Relaxed structures from a DFT study of interstitial H in amorphous In-Ga-Zn oxide (In:Ga:Zn = 4:2:3)

They can include metastable forms and reference structures, such as a clean host or a free molecule. Learned potentials proposed many of the starting structures, and made any amorphous part.

A periodic cell (Ga16HIn32O96Zn24, charge +1), relaxed in r2SCAN:
169
Lattice="13.0016 0 0 0 13.0016 0 0 0 13.0016" pbc="T T T"
O 8.504 0.828 0.003
O 7.858 8.692 0.22
In 7.539 10.77 0.284
Zn 9.468 4.227 0.613
O 1.561 12.667 0.614
O 12.386 1.702 0.754
O 9.698 6.191 0.777
O 4.567 7.891 0.844
O 11.173 11.954 0.946
O 5.692 5.018 1.017
Ga 2.238 3.934 1.179
Ga 4.269 9.68 1.207
O 3.419 2.506 1.274
In 5.593 2.855 1.271
O 2.882 5.593 1.429
Zn 12.767 12.885 1.406
O 6.063 0.875 1.493
Zn 1.428 6.903 1.521
O 12.455 6.996 1.474
O 10.613 9.37 1.51
O 5.707 10.768 1.468
O 7.935 3.245 1.725
Ga 4.536 6.285 1.752
In 8.842 7.809 1.887
In 8.074 0.961 1.991
Ga 12.462 2.948 2.059
O 10.898 3.953 2.086
O 8.206 11.746 2.072
O 2.894 10.218 2.272
Zn 2.082 11.946 2.339
Zn 5.106 12.455 2.311
O 0.94 3.925 2.483
Ga 11.906 8.438 2.479
Zn 9.981 11.048 2.481
Zn 11.342 5.739 2.791
O 7.35 6.71 2.881
O 3.391 0.09 3.1
In 7.27 4.662 3.083
O 1.724 7.42 3.429
O 10.568 7.46 3.379
O 8.648 9.368 3.425
O 12.949 9.582 3.427
O 0.386 12.389 3.352
O 9.373 1.131 3.537
Zn 3.697 1.994 3.523
O 5.435 3.1 3.52
O 4.653 6.443 3.549
Zn 1.92 9.292 3.599
O 12.283 2.312 3.829
In 7.216 10.789 3.907
In 10.229 2.987 3.966
O 5.664 12.123 4.144
O 9.12 4.676 4.277
O 10.665 11.364 4.271
Ga 12.459 11.092 4.358
O 12.261 5.357 4.508
Zn 0.583 0.931 4.585
In 6.293 7.253 4.622
O 2.109 2.363 4.686
In 0.717 3.9 4.68
In 3.056 6.783 4.849
O 6.089 9.308 4.839
In 9.713 8.508 5.002
In 3.674 12.248 5.045
O 6.615 4.844 5.171
O 2.85 10.21 5.206
In 9.886 0.041 5.323
O 4.555 1.277 5.41
Ga 5.745 3.102 5.412
O 7.972 12.044 5.542
Zn 6.353 0.184 5.737
O 2.003 5.261 5.789
O 8.236 7.114 5.833
O 10.11 2.182 5.908
Ga 8.332 5.209 5.873
In 12.84 6.67 5.938
O 1.883 0.057 6.046
O 12.122 0.368 6.021
O 4.67 7.357 6.093
O 12.923 10.696 6.15
O 11.377 8.084 6.212
In 4.765 9.565 6.424
O 6.894 1.987 6.536
O 1.438 7.929 6.461
In 2.905 1.877 6.641
O 12.937 3.259 6.672
O 9.319 9.712 6.736
Ga 1.74 9.786 6.666
O 4.92 11.72 6.788
Ga 11.689 1.994 6.921
O 4.681 3.497 6.893
Ga 0.472 12.363 7.11
Zn 3.261 4.737 7.165
O 8.678 4.388 7.415
Zn 8.514 11.377 7.381
O 9.447 0.091 7.525
In 8.756 2.27 7.607
In 8.172 8.209 7.738
In 11.462 9.549 7.679
O 6.169 8.995 7.93
O 3.204 9.194 7.885
O 12.868 6.01 7.973
Zn 5.316 7.08 7.977
O 1.512 11.051 8.024
O 2.276 3.211 8.175
O 3.809 1.025 8.434
In 5.671 2.377 8.534
O 3.707 6.161 8.456
O 7.081 6.596 8.479
Ga 4.787 12.472 8.464
O 12.94 0.391 8.551
O 10.718 2.279 8.564
In 0.457 4.093 8.561
In 1.763 7.345 8.577
O 6.333 0.321 8.998
O 9.9 8.237 8.994
O 12.806 8.467 9.119
O 11.033 11.036 9.084
In 10.862 0.179 9.189
O 8.049 10.624 9.241
In 8.065 5.098 9.419
In 11.424 6.782 9.407
Ga 2.597 10.313 9.398
O 7.554 2.969 9.454
O 4.38 11.103 9.672
Zn 2.924 2.166 9.828
O 10.06 5.32 9.774
In 6.132 9.832 9.849
O 4.423 3.452 9.923
O 1.753 5.468 9.932
Ga 3.573 5.075 10
Zn 10.673 3.568 10.244
Zn 7.596 12.408 10.171
Zn 0.755 12.858 10.236
O 12.577 3.565 10.324
O 2.288 8.603 10.268
In 9.799 9.883 10.342
O 9.127 0.52 10.463
O 1.797 11.381 10.691
O 5.559 8.282 11.016
O 11.948 0.493 11.14
O 1.842 1.377 11.165
O 12.345 6.554 11.313
In 0.308 8.539 11.326
O 7.272 5.711 11.382
In 8.002 2.221 11.482
O 6.559 11.274 11.483
O 4.278 5.752 11.552
O 11.019 8.785 11.715
Zn 4.57 11.524 11.696
In 0.062 2.288 11.847
Zn 0.971 5.559 11.752
O 9.733 3.269 11.931
In 3.634 7.876 11.861
Zn 7.033 7.508 12.014
Ga 5.827 4.844 12.094
O 9.561 11.008 12.125
O 6.197 3.036 12.22
In 10.27 0.072 12.334
O 4.426 0.303 12.319
O 3.546 10.079 12.515
O 1.692 7.324 12.568
Zn 1.745 11.006 12.58
O 1.182 3.902 12.681
Zn 11.101 6.924 12.745
O 0.084 10.036 12.773
H 5.194 0.505 12.889
Zn 2.778 1.071 12.958
Ga 11.228 10.226 12.979

A periodic cell (Ga16HIn32O96Zn24, charge +1), relaxed in HSE06:
169
Lattice="13.0016 0 0 0 13.0016 0 0 0 13.0016" pbc="T T T"
O 8.568 0.895 0.017
O 7.848 8.676 0.249
In 7.514 10.734 0.294
Zn 9.468 4.245 0.62
O 1.561 12.661 0.61
O 12.412 1.723 0.761
O 9.705 6.21 0.791
O 4.54 7.892 0.844
O 11.179 11.951 0.919
O 5.679 5.017 1.002
Ga 2.231 3.931 1.177
Ga 4.243 9.682 1.198
O 3.422 2.516 1.251
In 5.592 2.863 1.28
O 2.874 5.589 1.429
O 5.679 10.772 1.434
Zn 12.765 12.897 1.394
O 6.071 0.889 1.495
Zn 1.441 6.922 1.517
O 12.466 7.02 1.492
O 10.619 9.379 1.515
O 7.923 3.264 1.746
Ga 4.526 6.28 1.735
In 8.847 7.809 1.903
In 8.073 0.96 1.979
Ga 12.467 2.96 2.072
O 10.905 3.964 2.098
O 8.193 11.733 2.056
O 2.875 10.231 2.255
Zn 2.085 11.972 2.343
Zn 5.131 12.454 2.321
O 0.957 3.902 2.502
Ga 11.901 8.451 2.494
Zn 9.985 11.071 2.464
Zn 11.366 5.75 2.806
O 7.379 6.702 2.905
O 3.41 0.081 3.119
In 7.285 4.663 3.105
O 1.795 7.447 3.419
O 10.569 7.469 3.388
O 8.652 9.36 3.449
O 12.943 9.585 3.449
O 0.383 12.399 3.353
O 9.344 1.139 3.536
Zn 3.689 1.985 3.546
O 5.413 3.08 3.53
O 4.689 6.425 3.529
Zn 1.925 9.315 3.608
O 12.27 2.336 3.84
In 7.243 10.788 3.939
In 10.217 2.976 3.955
O 10.673 11.412 4.248
O 5.679 12.104 4.151
O 9.13 4.663 4.295
Ga 12.456 11.105 4.361
O 12.319 5.4 4.511
Zn 0.573 0.934 4.597
In 6.3 7.274 4.604
O 2.094 2.355 4.714
In 0.721 3.904 4.697
In 3.091 6.742 4.811
O 6.097 9.312 4.847
In 9.703 8.476 5.016
In 3.686 12.242 5.054
O 6.622 4.811 5.164
O 2.856 10.217 5.216
In 9.88 0.052 5.318
O 4.549 1.256 5.426
Ga 5.746 3.083 5.415
O 7.989 12.041 5.545
Zn 6.356 0.169 5.746
O 2.04 5.255 5.771
O 8.227 7.1 5.839
O 10.096 2.175 5.897
Ga 8.324 5.197 5.877
O 12.129 0.387 6.026
In 12.836 6.682 5.971
O 1.893 0.042 6.065
O 4.677 7.357 6.064
O 11.369 8.083 6.226
O 12.91 10.707 6.151
In 4.775 9.561 6.429
O 6.896 1.972 6.537
O 1.416 7.936 6.505
In 2.909 1.853 6.648
O 12.901 3.29 6.679
O 9.308 9.685 6.735
Ga 1.751 9.782 6.673
O 4.927 11.712 6.792
Ga 11.672 2.006 6.91
O 4.691 3.474 6.899
Ga 0.469 12.355 7.112
Zn 3.267 4.715 7.166
O 8.653 4.369 7.414
Zn 8.543 11.364 7.387
O 9.454 0.091 7.518
In 8.75 2.265 7.6
In 8.171 8.194 7.744
In 11.46 9.542 7.685
O 6.175 8.983 7.932
O 3.222 9.209 7.876
O 12.872 6.012 7.99
Zn 5.321 7.066 7.95
O 1.492 11.026 8.028
O 2.258 3.196 8.155
O 3.814 1.02 8.436
O 3.707 6.157 8.445
In 5.672 2.371 8.539
O 7.086 6.583 8.473
Ga 4.791 12.469 8.464
O 12.921 0.357 8.557
O 10.705 2.27 8.551
In 0.456 4.094 8.559
In 1.761 7.339 8.581
O 6.327 0.323 9
O 9.888 8.236 9
O 12.784 8.463 9.13
O 11.001 11.032 9.064
In 10.854 0.182 9.185
O 8.041 10.611 9.249
In 8.062 5.09 9.416
In 11.417 6.79 9.413
Ga 2.598 10.315 9.394
O 7.548 2.968 9.454
O 10.058 5.326 9.716
O 4.392 11.098 9.665
Zn 2.921 2.166 9.817
In 6.128 9.828 9.841
O 4.416 3.454 9.906
O 1.764 5.464 9.92
Ga 3.583 5.082 9.992
Zn 10.676 3.589 10.231
O 2.281 8.599 10.249
Zn 7.589 12.4 10.171
Zn 0.745 12.863 10.247
O 12.579 3.551 10.31
In 9.797 9.883 10.335
O 9.119 0.515 10.47
O 1.82 11.399 10.681
O 5.559 8.303 11.028
O 11.93 0.509 11.142
O 1.827 1.395 11.164
O 12.339 6.559 11.311
In 0.304 8.527 11.313
O 7.261 5.711 11.367
In 8.015 2.24 11.486
O 4.29 5.762 11.535
O 6.567 11.254 11.489
Zn 0.975 5.563 11.738
O 10.997 8.78 11.712
Zn 4.582 11.513 11.699
In 0.058 2.299 11.849
O 9.705 3.334 11.908
In 3.633 7.883 11.853
Zn 7.024 7.505 12.018
Ga 5.828 4.838 12.09
O 9.556 10.995 12.117
O 6.211 3.038 12.23
In 10.259 0.041 12.315
O 4.429 0.289 12.332
O 1.697 7.33 12.549
O 3.535 10.069 12.502
Zn 1.736 11.005 12.566
O 1.156 3.914 12.694
O 0.07 10.033 12.72
Zn 11.106 6.947 12.758
H 5.184 0.499 12.907
Zn 2.779 1.068 12.945
Ga 11.221 10.215 12.97

A periodic cell (Ga16In32O96Zn24), relaxed in r2SCAN:
168
Lattice="13.0016 0 0 0 13.0016 0 0 0 13.0016" pbc="T T T"
In 5.192 1.891 0.285
O 7.854 8.65 0.256
In 7.548 10.727 0.267
Zn 9.63 4.217 0.58
O 1.444 12.535 0.587
O 9.726 6.191 0.668
O 12.413 1.677 0.769
O 3.267 2.409 0.884
O 4.532 7.884 0.857
O 11.113 11.932 0.903
O 5.797 5.032 1.049
Ga 2.239 3.906 1.058
Ga 4.235 9.676 1.166
O 2.927 5.548 1.322
O 5.652 10.816 1.302
Zn 1.494 6.902 1.449
O 12.507 7.011 1.423
Zn 12.693 12.852 1.431
O 10.588 9.348 1.476
Ga 4.563 6.244 1.729
O 8.371 3.191 1.767
O 6.019 1.077 1.945
In 8.846 7.708 1.898
In 8.082 1.022 1.952
Ga 12.554 2.933 2.064
O 11.047 4.019 2.072
O 8.159 11.745 2.053
O 2.909 10.278 2.258
Zn 2.12 12.038 2.325
Zn 5.146 12.398 2.31
Ga 11.924 8.456 2.408
O 1.047 3.889 2.468
Zn 9.935 11.027 2.462
In 7.096 4.477 2.801
Zn 11.552 5.772 2.751
O 7.392 6.568 2.899
O 3.446 0.148 3.083
O 1.785 7.425 3.339
O 10.615 7.437 3.337
O 0.381 12.384 3.334
O 9.512 1.017 3.413
O 8.672 9.35 3.381
O 12.951 9.568 3.416
O 4.662 6.396 3.529
Zn 1.922 9.299 3.541
Zn 4.072 1.955 3.672
O 12.318 2.321 3.826
In 10.128 2.981 3.774
O 5.599 3.239 3.814
In 7.254 10.745 3.954
O 5.619 11.956 4.138
O 8.793 4.45 4.281
Ga 12.466 11.081 4.344
O 10.664 11.309 4.256
Zn 0.634 0.951 4.543
O 12.349 5.36 4.486
In 6.326 7.145 4.626
O 2.244 2.374 4.665
In 0.801 3.878 4.652
In 3.055 6.777 4.808
O 6.201 9.21 4.892
In 9.785 8.545 4.956
In 3.654 12.18 5.027
O 2.842 10.167 5.173
In 9.917 0.048 5.268
O 4.573 1.081 5.472
O 7.953 12.114 5.506
Ga 5.922 3.417 5.612
O 6.534 5.173 5.635
Zn 6.337 0.223 5.676
O 10.095 2.212 5.789
O 2.034 5.26 5.79
O 8.385 7.159 5.815
Ga 8.378 5.264 5.875
In 12.853 6.665 5.935
O 1.846 0.054 5.982
O 12.107 0.373 5.995
O 4.623 7.368 6.072
O 12.931 10.697 6.145
O 11.419 8.108 6.186
O 1.457 7.914 6.413
In 4.774 9.515 6.399
In 2.942 1.835 6.614
O 6.909 2.074 6.584
O 12.949 3.28 6.618
Ga 1.752 9.772 6.654
O 9.346 9.775 6.684
Ga 11.669 2.043 6.788
O 4.876 11.618 6.806
O 4.648 3.411 6.952
Ga 0.476 12.369 7.086
Zn 3.258 4.7 7.168
O 8.844 4.455 7.413
Zn 8.516 11.42 7.351
O 9.447 0.128 7.469
In 8.79 2.333 7.529
In 8.188 8.263 7.677
In 11.477 9.575 7.652
Zn 5.385 6.985 7.879
O 6.159 8.971 7.921
O 3.179 9.143 7.88
O 12.892 6.013 7.965
O 1.604 11.096 7.97
O 2.261 3.164 8.14
O 3.763 0.959 8.426
O 12.928 0.335 8.548
O 10.745 2.306 8.481
In 0.473 4.083 8.513
O 3.793 6.087 8.462
O 7.142 6.646 8.488
In 1.844 7.318 8.536
Ga 4.728 12.406 8.453
In 5.662 2.31 8.581
O 9.93 8.264 8.925
O 6.285 0.27 8.983
In 10.854 0.206 9.122
O 12.851 8.499 9.06
O 11.016 11.06 9.052
O 8.023 10.612 9.188
O 7.592 2.989 9.401
In 8.103 5.125 9.386
In 11.45 6.822 9.367
Ga 2.568 10.27 9.397
O 4.308 11.086 9.718
Zn 2.832 2.087 9.777
O 10.077 5.382 9.844
In 6.082 9.81 9.827
O 1.808 5.438 9.903
O 4.363 3.327 9.968
Ga 3.624 5.01 10.016
Zn 10.7 3.608 10.135
Zn 7.566 12.382 10.145
O 2.342 8.53 10.244
O 12.589 3.585 10.267
In 9.777 9.899 10.285
Zn 0.632 12.724 10.25
O 9.11 0.494 10.399
O 1.483 11.104 10.682
O 1.649 1.308 11.039
O 5.596 8.266 11.043
O 11.861 0.479 11.128
O 12.384 6.616 11.255
In 0.353 8.598 11.263
In 8.152 2.234 11.373
O 7.329 5.685 11.38
O 6.566 11.234 11.448
O 4.352 5.692 11.559
O 11.021 8.82 11.633
Zn 0.967 5.568 11.692
In 12.934 2.298 11.819
In 3.673 7.822 11.842
Zn 4.637 11.567 11.8
O 9.921 3.17 11.904
Zn 7.091 7.482 12
O 6.344 3.045 12.079
O 9.51 10.978 12.095
Ga 5.915 4.85 12.198
In 10.182 0.031 12.306
O 4.312 0.345 12.26
O 1.723 7.314 12.52
O 3.529 10.069 12.468
Zn 1.711 10.874 12.609
O 1.022 3.934 12.673
Zn 11.124 6.949 12.672
Zn 2.525 0.889 12.76
O 8.342 0.763 12.918
O 0.061 9.894 12.901
Ga 11.208 10.196 12.953

A periodic cell (Ga16HIn32O96Zn24, charge -1), relaxed in r2SCAN:
169
Lattice="13.0016 0 0 0 13.0016 0 0 0 13.0016" pbc="T T T"
Ga 11.266 10.242 0.023
O 8.643 1.118 0.148
In 5.161 1.844 0.245
In 7.564 10.611 0.226
Zn 10.03 4.521 0.382
O 9.709 6.38 0.613
O 1.448 12.58 0.651
O 12.378 1.742 0.829
O 4.567 7.901 0.811
O 3.264 2.433 0.858
H 7.862 8.874 0.857
O 11.186 11.946 0.999
Ga 2.218 3.907 1.072
O 5.786 5.045 1.06
Ga 4.257 9.683 1.195
O 2.908 5.553 1.304
O 12.583 7.154 1.359
Zn 1.498 6.925 1.466
O 5.73 10.714 1.496
Zn 12.711 12.945 1.503
O 10.662 9.388 1.572
Ga 4.526 6.279 1.692
O 6.03 0.953 1.825
O 11.005 4.11 2.048
In 8.9 7.748 2.005
O 8.181 11.715 2.047
In 8.07 0.957 2.122
Ga 12.517 3.032 2.112
O 2.896 10.302 2.234
Zn 5.09 12.38 2.34
Zn 2.069 12.027 2.39
O 1.116 3.788 2.53
Ga 11.978 8.42 2.49
Zn 9.983 11.111 2.5
O 8.218 3.058 2.618
In 6.759 4.505 2.915
O 7.585 6.49 3.001
O 3.409 0.125 3.144
Zn 11.137 5.635 3.334
O 2.185 7.465 3.252
O 9.709 0.79 3.39
O 10.644 7.505 3.448
O 0.344 12.359 3.408
O 4.871 6.228 3.486
O 8.632 9.317 3.476
O 0.051 9.467 3.542
Zn 2.036 9.296 3.607
Zn 3.857 1.936 3.772
In 10.021 2.872 3.784
In 7.185 10.741 3.841
O 12.254 2.426 3.875
O 5.287 3.194 3.877
O 5.62 12.038 4.177
O 12.774 5.645 4.381
Ga 12.508 10.996 4.412
O 10.686 11.11 4.353
Zn 0.517 0.955 4.591
O 9.927 4.787 4.627
In 0.842 3.92 4.705
In 6.453 7.161 4.653
O 2.095 2.276 4.76
In 3.249 6.672 4.796
O 6.088 9.219 4.761
In 9.819 8.707 5.041
O 6.928 4.833 5.107
In 3.653 12.185 5.104
O 2.883 10.171 5.227
In 9.936 12.935 5.314
O 7.979 12.008 5.478
O 4.481 1.115 5.606
Ga 5.99 3.244 5.588
Zn 6.335 0.15 5.697
O 10.029 2.113 5.801
O 2.282 5.152 5.791
Ga 8.626 5.254 5.772
O 8.376 7.146 5.894
O 12.101 0.366 6.022
In 12.858 6.782 6.012
O 4.794 7.265 6.11
O 1.825 12.983 6.062
O 12.943 10.666 6.221
O 11.39 8.146 6.305
O 6.998 1.879 6.388
In 4.852 9.47 6.419
O 1.532 7.906 6.476
In 2.825 1.762 6.709
O 12.935 3.281 6.658
Ga 1.812 9.748 6.713
Ga 11.622 2.051 6.782
O 9.343 9.788 6.802
O 4.94 11.618 6.82
O 5.019 3.57 7.126
Ga 0.46 12.306 7.145
Zn 3.504 4.712 7.187
O 8.586 4.319 7.324
Zn 8.388 11.419 7.362
O 9.457 0.063 7.51
In 8.735 2.187 7.529
In 8.226 8.221 7.749
In 11.412 9.597 7.825
O 3.295 9.132 7.912
O 12.97 6.028 7.988
O 6.276 9.062 7.951
O 1.618 11.034 8.038
O 2.384 3.208 8.155
Zn 5.272 7.352 8.421
O 3.735 0.943 8.504
O 10.709 2.251 8.474
In 0.575 4.103 8.511
O 3.812 6.108 8.542
Ga 4.774 12.423 8.458
O 12.886 0.261 8.593
In 1.863 7.32 8.589
In 5.641 2.336 8.722
O 7.155 6.75 8.818
O 6.292 0.35 8.986
O 9.958 8.262 8.982
O 12.84 8.486 9.1
In 10.816 0.141 9.201
In 8.094 4.986 9.25
O 7.997 10.889 9.189
O 10.963 11.015 9.283
O 7.634 2.886 9.434
In 11.463 6.813 9.39
Ga 2.656 10.313 9.44
O 10.091 5.325 9.559
O 4.412 11.099 9.719
Zn 2.854 2.07 9.876
Zn 10.752 3.605 9.971
O 1.826 5.441 9.966
In 6.26 9.9 9.98
O 4.355 3.326 10.108
Ga 3.637 5.022 10.088
O 12.624 3.594 10.221
Zn 7.56 12.529 10.216
O 2.269 8.621 10.253
Zn 0.641 12.788 10.312
O 9.129 0.578 10.543
O 5.236 8.108 10.462
In 9.577 9.816 10.451
O 1.757 11.343 10.73
Zn 7.046 7.268 10.904
O 1.569 1.42 11.085
O 11.862 0.509 11.185
O 7.783 8.972 11.216
O 7.362 5.445 11.268
O 12.354 6.605 11.278
In 0.319 8.606 11.284
In 8.286 2.356 11.479
O 4.398 5.689 11.621
O 6.527 11.47 11.592
Zn 0.95 5.592 11.731
O 11.06 8.87 11.724
Zn 4.557 11.668 11.72
In 3.654 7.854 11.813
In 12.834 2.374 11.857
O 10.085 3.358 11.864
O 4.199 0.456 12.094
O 6.427 3.017 12.186
Ga 5.944 4.816 12.23
O 9.53 11.033 12.242
In 10.226 0.048 12.427
O 1.736 7.332 12.499
O 3.619 10.097 12.481
Zn 1.783 10.938 12.628
Zn 2.449 0.947 12.776
O 0.923 3.987 12.753
Zn 11.248 7.135 12.804
O 0.121 10.005 12.832

A periodic cell (Ga16HIn32O96Zn24, charge -1), relaxed in HSE06:
169
Lattice="13.0016 0 0 0 13.0016 0 0 0 13.0016" pbc="T T T"
Ga 11.259 10.241 0.013
O 8.656 1.113 0.139
In 5.161 1.84 0.269
In 7.561 10.637 0.251
Zn 9.992 4.525 0.414
O 9.702 6.397 0.631
O 1.458 12.575 0.654
O 12.409 1.761 0.828
O 3.269 2.445 0.846
O 4.555 7.904 0.801
H 7.861 8.891 0.852
O 5.803 5.046 1.05
O 11.189 11.956 0.969
Ga 2.216 3.909 1.076
Ga 4.249 9.688 1.183
O 2.912 5.552 1.305
O 12.594 7.189 1.362
Zn 1.508 6.937 1.463
O 5.712 10.729 1.455
Zn 12.717 12.949 1.487
O 10.669 9.402 1.572
Ga 4.536 6.275 1.661
O 6.053 0.96 1.831
In 8.895 7.757 2.012
In 8.083 0.985 2.106
Ga 12.518 3.043 2.117
O 11.008 4.116 2.059
O 8.177 11.72 2.064
O 2.894 10.295 2.23
Zn 2.085 12.034 2.392
Zn 5.127 12.378 2.36
O 1.117 3.796 2.536
Ga 11.972 8.435 2.5
Zn 9.993 11.127 2.49
O 8.223 3.091 2.595
In 6.755 4.516 2.919
O 7.584 6.504 3.008
O 3.432 0.107 3.167
O 2.193 7.468 3.261
O 9.683 0.832 3.396
Zn 11.143 5.635 3.366
O 10.644 7.508 3.446
O 0.354 12.368 3.403
O 4.894 6.22 3.451
O 8.652 9.316 3.492
O 0.045 9.483 3.544
Zn 2.034 9.3 3.611
Zn 3.856 1.929 3.804
In 10.014 2.891 3.785
O 12.251 2.443 3.875
O 5.295 3.19 3.885
In 7.231 10.749 3.892
O 5.639 12.017 4.193
O 10.7 11.179 4.332
O 12.77 5.64 4.43
Ga 12.509 11.013 4.412
Zn 0.509 0.957 4.594
O 9.911 4.788 4.635
In 6.449 7.172 4.643
In 0.841 3.918 4.716
In 3.276 6.627 4.745
O 2.083 2.272 4.779
O 6.134 9.225 4.798
O 6.923 4.836 5.101
In 9.797 8.65 5.056
In 3.668 12.173 5.116
O 2.886 10.169 5.235
In 9.944 12.962 5.304
O 8.004 12.023 5.483
O 4.476 1.101 5.619
Ga 6 3.245 5.59
Zn 6.346 0.155 5.693
O 10.032 2.122 5.799
O 2.319 5.135 5.759
Ga 8.61 5.247 5.779
O 8.368 7.134 5.909
O 12.11 0.388 6.024
In 12.85 6.786 6.044
O 4.779 7.274 6.053
O 1.838 12.968 6.077
O 12.936 10.677 6.217
O 11.387 8.148 6.304
O 7.021 1.882 6.361
In 4.86 9.457 6.426
O 1.496 7.914 6.533
In 2.821 1.739 6.712
O 12.919 3.297 6.668
Ga 1.824 9.744 6.721
Ga 11.617 2.06 6.787
O 9.331 9.757 6.795
O 4.938 11.604 6.827
O 5.03 3.555 7.13
Ga 0.459 12.296 7.14
Zn 3.508 4.699 7.188
O 8.563 4.31 7.324
Zn 8.429 11.412 7.362
O 9.47 0.073 7.502
In 8.737 2.189 7.521
In 8.214 8.21 7.76
In 11.393 9.579 7.833
O 3.309 9.134 7.909
O 12.963 6.024 8.006
O 6.272 9.04 7.961
O 1.608 11.015 8.041
O 2.364 3.198 8.135
O 3.733 0.937 8.5
O 10.701 2.247 8.474
In 0.566 4.103 8.514
O 3.804 6.108 8.537
Zn 5.266 7.355 8.464
Ga 4.776 12.422 8.456
O 12.868 0.229 8.591
In 1.854 7.318 8.597
In 5.638 2.341 8.731
O 7.156 6.729 8.814
O 6.279 0.364 8.986
O 9.947 8.253 8.979
O 12.808 8.477 9.117
In 10.809 0.139 9.194
O 7.987 10.884 9.181
In 8.102 4.977 9.251
O 10.925 11.008 9.263
O 7.626 2.886 9.431
In 11.449 6.811 9.404
Ga 2.662 10.315 9.437
O 10.098 5.312 9.52
O 4.426 11.093 9.711
Zn 2.846 2.076 9.853
Zn 10.752 3.601 9.994
O 1.827 5.439 9.957
In 6.269 9.892 9.982
O 4.344 3.332 10.085
Ga 3.635 5.028 10.086
O 12.627 3.571 10.22
O 2.253 8.621 10.239
Zn 7.556 12.519 10.2
Zn 0.639 12.789 10.306
O 9.121 0.578 10.539
O 5.227 8.112 10.471
In 9.568 9.807 10.451
O 1.788 11.367 10.719
Zn 7.042 7.254 10.895
O 1.582 1.416 11.085
O 11.85 0.526 11.182
O 7.788 8.952 11.179
O 7.353 5.429 11.257
O 12.341 6.606 11.285
In 0.305 8.591 11.276
In 8.271 2.348 11.476
O 4.405 5.686 11.612
O 6.541 11.446 11.59
Zn 0.945 5.593 11.721
O 11.041 8.869 11.725
Zn 4.572 11.652 11.717
In 3.645 7.867 11.81
In 12.866 2.367 11.858
O 10.019 3.395 11.861
O 4.223 0.428 12.152
O 6.409 2.997 12.183
Ga 5.944 4.801 12.222
O 9.52 11.03 12.239
In 10.217 0.036 12.403
O 1.739 7.333 12.483
O 3.607 10.084 12.472
Zn 1.774 10.942 12.61
O 0.936 3.987 12.747
Zn 2.467 0.938 12.774
Zn 11.244 7.153 12.823
O 0.107 10.014 12.775
